Relaxed surfaces of Rh2AlGa (Fm-3m)

Miller indices refer to the conventional cell with roughly a = 6.0 Å. A slab's termination, or an adsorbate's site, needn't be the most stable one. Unless it was free, the lattice is the bulk crystal's, which may come from another functional.

A (110) slab (7 Al, 7 Ga and 14 Rh atoms), relaxed in r2SCAN:
28
Lattice="4.2264 0 0 0 5.9771 0 0 0 27.0192" pbc="T T F"
Ga 0 2.989 6.983
Al 0 0 7.114
Rh 2.113 1.506 7.276
Rh 2.113 4.471 7.276
Ga 2.113 0 9.26
Rh 0 1.498 9.34
Al 2.113 2.989 9.259
Rh 0 4.479 9.34
Al 0 0 11.381
Rh 2.113 1.493 11.415
Ga 0 2.989 11.393
Rh 2.113 4.484 11.415
Ga 2.113 0 13.51
Rh 0 1.492 13.51
Al 2.113 2.989 13.51
Rh 0 4.485 13.51
Al 0 0 15.639
Rh 2.113 1.493 15.604
Ga 0 2.989 15.626
Rh 2.113 4.484 15.604
Rh 0 1.498 17.679
Rh 0 4.479 17.679
Ga 2.113 0 17.759
Al 2.113 2.989 17.761
Rh 2.113 1.506 19.744
Rh 2.113 4.471 19.744
Al 0 0 19.905
Ga 0 2.989 20.036

A (531) slab (22 Al, 22 Ga and 44 Rh atoms), relaxed in r2SCAN:
88
Lattice="7.3204 0 0 2.4401 14.4359 0 0 0 25.4534" pbc="T T F"
Ga 2.593 9.648 7.28
Rh 3.701 3.239 7.622
Rh 4.894 10.48 7.623
Al 6.085 3.942 7.797
Al 7.305 11.213 7.756
Ga 4.823 12.905 7.992
Rh 1.183 4.757 8.073
Ga 3.604 5.651 8.054
Rh 2.371 11.984 8.064
Rh 6.006 6.346 8.539
Al 7.3 0.01 8.602
Al 8.48 7.154 8.643
Rh 7.265 13.572 8.551
Rh 3.579 8.015 8.913
Rh 2.407 0.775 8.99
Ga 4.863 1.585 9.022
Ga 6.072 8.804 8.961
Rh 7.252 2.411 9.44
Rh 8.479 9.622 9.436
Al 2.365 3.248 9.661
Al 3.641 10.53 9.727
Rh 4.833 4.087 10.032
Rh 6.095 11.3 10.034
Ga 7.283 4.93 10.207
Ga 8.517 12.158 10.224
Rh 2.435 5.762 10.497
Rh 3.655 12.974 10.505
Al 4.854 6.588 10.692
Al 6.072 13.817 10.691
Rh 6.092 0.203 10.974
Rh 7.302 7.435 10.957
Ga 1.221 1.026 11.184
Ga 2.44 8.235 11.172
Rh 3.643 1.855 11.489
Rh 4.863 9.06 11.459
Al 6.092 2.663 11.69
Al 7.302 9.884 11.717
Rh 1.206 3.507 11.985
Rh 2.424 10.714 11.987
Ga 3.647 4.321 12.244
Ga 4.876 11.545 12.244
Rh 6.093 5.157 12.467
Rh 7.322 12.374 12.479
Al 1.212 5.982 12.719
Al 2.449 13.197 12.735
Rh 3.659 6.805 12.975
Rh 4.887 14.023 12.986
Ga 4.894 0.422 13.209
Ga 6.104 7.635 13.21
Rh 7.335 1.236 13.468
Rh 8.557 8.465 13.467
Al 3.678 9.295 13.737
Al 2.448 2.08 13.763
Rh 4.898 2.889 13.964
Rh 6.117 10.119 13.994
Ga 7.32 3.717 14.27
Ga 8.54 10.944 14.281
Rh 2.449 4.54 14.479
Rh 3.678 11.744 14.497
Al 4.908 5.362 14.762
Al 6.126 12.591 14.762
Rh 7.326 6.205 14.948
Rh 8.546 13.417 14.956
Ga 2.464 7.021 15.23
Ga 3.697 14.249 15.247
Rh 3.708 0.656 15.421
Rh 4.885 7.879 15.419
Al 7.339 8.65 15.726
Al 6.175 1.496 15.793
Rh 1.288 2.332 16.013
Rh 2.502 9.557 16.017
Ga 3.677 3.158 16.431
Rh 6.134 3.969 16.463
Ga 4.909 10.375 16.493
Rh 7.402 11.164 16.54
Al 2.5 12.025 16.811
Al 1.241 4.734 16.851
Rh 3.716 5.607 16.903
Rh 4.974 12.834 16.915
Rh 1.289 7.195 17.389
Ga 7.376 13.528 17.4
Rh 2.477 14.422 17.38
Ga 6.158 6.274 17.461
Al 2.456 0.801 17.657
Al 3.676 7.966 17.697
Rh 4.84 1.504 17.832
Rh 6.087 8.699 17.831
Ga 8.388 9.531 18.173

A (531) slab (11 Al, 11 Ga and 22 Rh atoms), relaxed in r2SCAN with the first 16 atoms held:
44
Lattice="7.3204 0 0 -1.2201 7.218 0 0 0 25.2008" pbc="T T F"
Rh 2.44 4.125 10.706
Ga 1.22 6.393 10.959
Rh 1.22 1.444 11.211
Al 0 3.712 11.464
Rh 6.1 5.981 11.716
Ga 6.1 1.031 11.969
Rh 4.88 3.3 12.222
Al 3.66 5.568 12.474
Rh 3.66 0.619 12.727
Ga 2.44 2.887 12.979
Rh 1.22 5.156 13.232
Al 1.22 0.206 13.484
Rh 0 2.475 13.737
Ga 6.1 4.743 13.99
Rh 4.88 7.012 14.242
Al 4.88 2.062 14.495
Rh -0.184 1.276 7.362
Al 6.06 3.511 7.55
Ga 4.773 0.777 7.811
Rh 4.835 5.75 7.818
Rh 3.707 3.044 8.29
Al 2.447 5.348 8.379
Rh 2.481 0.38 8.74
Ga 1.278 2.683 8.753
Rh 0.065 4.9 9.195
Al -1.172 7.161 9.391
Rh 6.135 2.245 9.778
Ga 4.896 4.517 9.953
Rh 3.674 6.805 10.255
Al 3.659 1.832 10.435
Rh 3.662 4.322 14.708
Ga 2.432 6.62 14.984
Rh 2.404 1.639 15.176
Al 1.23 3.929 15.477
Rh -0.083 6.227 15.759
Ga -0.06 1.253 16.221
Rh 6.06 3.568 16.26
Al 4.833 5.816 16.586
Rh 4.833 0.895 16.659
Rh 2.429 5.432 17.137
Ga 3.757 3.183 17.216
Al 2.507 0.436 17.45
Rh 1.386 2.69 17.582
Ga 0.164 4.81 17.914

A (211) slab (9 Al, 9 Ga and 18 Rh atoms), relaxed in r2SCAN:
36
Lattice="4.2264 0 0 0 10.3526 0 0 0 24.1005" pbc="T T F"
Ga 2.113 8.642 7.201
Rh 2.113 0.876 7.339
Al 2.113 3.456 7.275
Rh 2.113 6.101 7.358
Ga 0 5.229 8.206
Al 0 0.06 8.288
Rh 0 2.673 8.395
Rh 0 7.853 8.401
Ga 2.113 1.744 9.621
Al 2.113 6.925 9.623
Rh 2.113 4.34 9.661
Rh 2.113 9.508 9.666
Rh 0 0.878 10.845
Al 0 3.469 10.8
Rh 0 6.054 10.842
Ga 0 8.635 10.803
Rh 2.113 2.59 12.047
Al 2.113 0 12.05
Ga 2.113 5.176 12.05
Rh 2.113 7.763 12.054
Ga 0 1.717 13.297
Rh 0 4.298 13.258
Al 0 6.884 13.301
Rh 0 9.475 13.255
Rh 2.113 0.845 14.434
Rh 2.113 6.012 14.44
Al 2.113 3.428 14.478
Ga 2.113 8.609 14.48
Rh 0 2.499 15.699
Rh 0 7.68 15.706
Al 0 10.293 15.812
Ga 0 5.123 15.895
Rh 2.113 4.252 16.742
Al 2.113 6.896 16.826
Rh 2.113 9.477 16.762
Ga 2.113 1.711 16.899

A (331) slab (16 Al, 16 Ga and 32 Rh atoms), relaxed in r2SCAN:
64
Lattice="8.4528 0 0 2.1132 9.2113 0 0 0 25.3098" pbc="T T F"
Ga 4.223 2.83 7.325
Rh 2.216 1.363 7.684
Rh 6.239 1.377 7.683
Al 6.347 9.114 7.873
Al 10.558 9.199 7.882
Ga 2.113 6.225 8.329
Ga 6.338 6.236 8.338
Rh 4.211 7.668 8.317
Rh 8.467 7.701 8.327
Rh 4.228 4.804 8.894
Rh 8.45 4.902 8.983
Al 2.048 3.413 9.108
Al 6.401 3.416 9.119
Rh 8.452 1.948 9.564
Rh 4.226 1.94 9.687
Ga 2.106 0.448 9.93
Ga 6.346 0.463 9.939
Rh 2.113 8.232 10.307
Rh 6.341 8.242 10.306
Al 4.231 6.766 10.583
Al 8.449 6.767 10.598
Rh 2.136 5.328 10.958
Rh 6.317 5.322 10.98
Ga 4.228 3.891 11.271
Ga 8.45 3.875 11.259
Rh 2.116 2.415 11.63
Rh 6.337 2.416 11.644
Al 8.453 0.986 11.94
Al 4.227 0.959 12.008
Rh 4.224 8.715 12.312
Rh 8.457 8.719 12.326
Ga 2.114 7.271 12.653
Ga 6.339 7.273 12.657
Rh 4.229 5.829 12.998
Rh 8.449 5.825 12.984
Al 2.113 4.374 13.301
Al 6.339 4.347 13.37
Rh 4.224 2.918 13.68
Rh 8.456 2.917 13.666
Ga 2.111 1.442 14.039
Ga 6.342 1.458 14.05
Rh 0.023 0.011 14.33
Rh 4.203 0.005 14.352
Al 4.222 7.778 14.726
Al 8.457 7.778 14.712
Rh 2.112 6.302 15.004
Rh 6.34 6.312 15.002
Ga 4.234 4.884 15.38
Ga 8.446 4.869 15.371
Rh 2.114 3.392 15.622
Rh 6.34 3.385 15.746
Al 4.292 1.919 16.202
Al 8.391 1.917 16.191
Rh 6.343 0.431 16.327
Rh 2.111 0.528 16.416
Rh 8.438 6.844 16.983
Rh 4.242 6.876 16.993
Ga 2.115 8.309 16.972
Ga 6.34 8.319 16.98
Al 6.348 5.345 17.428
Al 2.106 5.43 17.437
Rh 4.124 3.97 17.626
Rh 8.553 3.956 17.627
Ga 2.116 2.502 17.985

A (210) slab (16 Al, 16 Ga and 32 Rh atoms), relaxed in r2SCAN:
64
Lattice="5.9771 0 0 0 13.3651 0 0 0 25.0321" pbc="T T F"
Ga 2.989 3.841 7.329
Al 2.989 10.497 7.392
Rh 1.491 1.981 8.013
Rh 4.486 1.981 8.013
Rh 1.46 8.667 8.002
Rh 4.517 8.667 8.002
Ga 2.989 0.026 8.321
Ga 0 6.637 8.352
Al 0 0.002 8.477
Al 2.989 6.763 8.452
Rh 1.502 4.78 9.153
Rh 4.475 4.78 9.153
Rh 1.501 11.458 9.15
Rh 4.477 11.458 9.15
Ga 0 2.782 9.793
Al 0 9.448 9.811
Al 2.989 2.679 9.871
Ga 2.989 9.368 9.872
Rh 1.489 0.678 10.561
Rh 4.488 0.678 10.561
Rh 1.484 7.361 10.562
Rh 4.493 7.361 10.562
Ga 2.989 5.353 11.129
Al 2.989 12.044 11.119
Al 0 5.359 11.163
Ga 0 12.037 11.168
Rh 1.49 3.356 11.851
Rh 4.487 3.356 11.851
Rh 1.491 10.041 11.854
Rh 4.486 10.041 11.854
Al 0 1.345 12.511
Ga 2.989 1.331 12.515
Ga 0 8.025 12.517
Al 2.989 8.011 12.521
Rh 1.499 5.999 13.181
Rh 4.478 5.999 13.181
Rh 1.498 12.68 13.178
Rh 4.479 12.68 13.178
Ga 0 4.002 13.903
Al 2.989 3.996 13.869
Al 0 10.676 13.914
Ga 2.989 10.684 13.865
Rh 1.504 1.994 14.47
Rh 4.473 1.994 14.47
Rh 1.5 8.678 14.472
Rh 4.477 8.678 14.472
Ga 2.989 6.573 15.239
Al 0 6.676 15.161
Al 2.989 13.272 15.221
Ga 0 13.353 15.16
Rh 1.486 4.576 15.879
Rh 4.491 4.576 15.879
Rh 1.488 11.263 15.882
Rh 4.489 11.263 15.882
Al 0 2.593 16.58
Al 2.989 9.354 16.555
Ga 2.989 2.719 16.68
Ga 0 9.329 16.711
Rh 1.529 0.688 17.03
Rh 4.448 0.688 17.03
Rh 1.497 7.375 17.019
Rh 4.48 7.375 17.019
Al 0 12.224 17.64
Ga 0 5.515 17.703

A (100) slab (10 Al, 10 Ga and 20 Rh atoms), relaxed in r2SCAN:
40
Lattice="5.9771 0 0 0 5.9771 0 0 0 29.2826" pbc="T T F"
Ga 2.989 2.989 7.321
Al 0 2.989 7.4
Rh 1.497 1.511 8.701
Rh 4.48 1.511 8.701
Rh 1.497 4.466 8.701
Rh 4.48 4.466 8.701
Al 0 0 10.061
Ga 2.989 0 10.06
Ga 0 2.989 10.139
Al 2.989 2.989 10.13
Rh 1.494 1.489 11.67
Rh 4.483 1.489 11.67
Rh 1.494 4.488 11.67
Rh 4.483 4.488 11.67
Ga 0 0 13.133
Al 2.989 0 13.128
Al 0 2.989 13.127
Ga 2.989 2.989 13.129
Rh 1.495 1.494 14.641
Rh 4.482 1.494 14.641
Rh 1.495 4.483 14.641
Rh 4.482 4.483 14.641
Ga 0 2.989 16.15
Al 0 0 16.155
Ga 2.989 0 16.154
Al 2.989 2.989 16.155
Rh 1.494 1.5 17.612
Rh 4.483 1.5 17.612
Rh 1.494 4.477 17.612
Rh 4.483 4.477 17.612
Ga 0 0 19.143
Al 2.989 0 19.152
Al 0 2.989 19.222
Ga 2.989 2.989 19.223
Rh 1.497 1.477 20.582
Rh 4.48 1.477 20.582
Rh 1.497 4.5 20.582
Rh 4.48 4.5 20.582
Al 0 0 21.882
Ga 2.989 0 21.961

A (311) slab (14 Al, 14 Ga and 28 Rh atoms), relaxed in r2SCAN:
56
Lattice="7.3204 0 0 2.4401 8.093 0 0 0 26.955" pbc="T T F"
Ga 2.324 3.719 7.284
Rh 6.078 0.367 7.786
Rh 7.315 4.417 7.807
Al 3.705 1.051 8.128
Al 4.918 5.18 8.129
Rh 1.356 1.834 8.57
Rh 2.541 5.823 8.574
Ga 6.157 2.55 8.82
Ga 7.355 6.612 8.827
Rh 3.768 3.279 9.433
Rh 4.954 7.337 9.437
Al 2.515 8.075 9.794
Al 1.262 4.032 9.878
Rh 4.923 0.727 10.364
Rh 6.129 4.768 10.368
Ga 2.464 1.463 10.757
Ga 3.68 5.516 10.762
Rh 7.334 2.196 11.248
Rh 8.554 6.256 11.248
Al 6.118 6.984 11.639
Al 4.914 2.931 11.667
Rh 2.458 3.673 12.128
Rh 3.666 7.724 12.138
Ga 6.111 0.363 12.578
Ga 7.335 4.412 12.58
Rh 3.664 1.099 13.011
Rh 4.889 5.151 13.019
Al 1.22 1.839 13.478
Al 2.44 5.886 13.478
Rh 6.096 2.58 13.944
Rh 7.312 6.621 13.936
Ga 3.649 3.316 14.377
Ga 4.865 7.36 14.376
Rh 7.302 0.005 14.827
Rh 8.535 4.048 14.817
Al 4.847 0.747 15.288
Al 6.082 4.787 15.316
Rh 2.427 1.482 15.707
Rh 3.646 5.515 15.707
Ga 7.296 2.215 16.198
Ga 8.521 6.256 16.193
Rh 4.837 2.952 16.591
Rh 6.072 7.003 16.587
Al 3.618 7.74 17.077
Al 2.366 3.697 17.161
Rh 5.993 0.399 17.522
Rh 7.247 4.434 17.518
Ga 3.604 1.128 18.136
Ga 4.846 5.16 18.128
Rh 1.084 1.845 18.385
Rh 2.339 5.949 18.381
Al 6.056 2.628 18.827
Al 7.283 6.591 18.826
Rh 4.886 7.355 19.148
Rh 3.683 3.312 19.169
Ga 2.556 8.053 19.671

A (210) slab (8 Al, 8 Ga and 16 Rh atoms), relaxed in r2SCAN with the first 12 atoms held:
32
Lattice="5.9771 0 0 -2.9885 6.6825 0 0 0 24.3638" pbc="T T F"
Al 0 5.346 10.511
Ga 2.989 5.346 10.511
Rh -1.494 3.341 11.18
Rh 1.494 3.341 11.18
Al 0 1.337 11.848
Ga 2.989 1.337 11.848
Rh -1.494 6.014 12.516
Rh 1.494 6.014 12.516
Ga 0 4.01 13.184
Al 2.989 4.01 13.184
Rh 1.494 2.005 13.853
Rh 4.483 2.005 13.853
Rh 1.506 1.863 7.359
Rh 4.471 1.863 7.359
Ga 0 6.588 7.697
Al 2.989 6.648 7.848
Rh -1.492 4.756 8.576
Rh 1.492 4.756 8.576
Ga 0 2.747 9.094
Al 2.989 2.732 9.107
Rh 1.498 0.69 9.908
Rh 4.479 0.69 9.908
Al 0 6.669 14.494
Ga 2.989 6.673 14.496
Rh -1.493 4.581 15.232
Rh 1.493 4.581 15.232
Al 0 2.622 15.948
Ga 2.989 2.656 16.078
Rh 1.509 0.663 16.402
Rh 4.468 0.663 16.402
Al 2.989 5.542 17.021
Ga 0 5.527 17.122
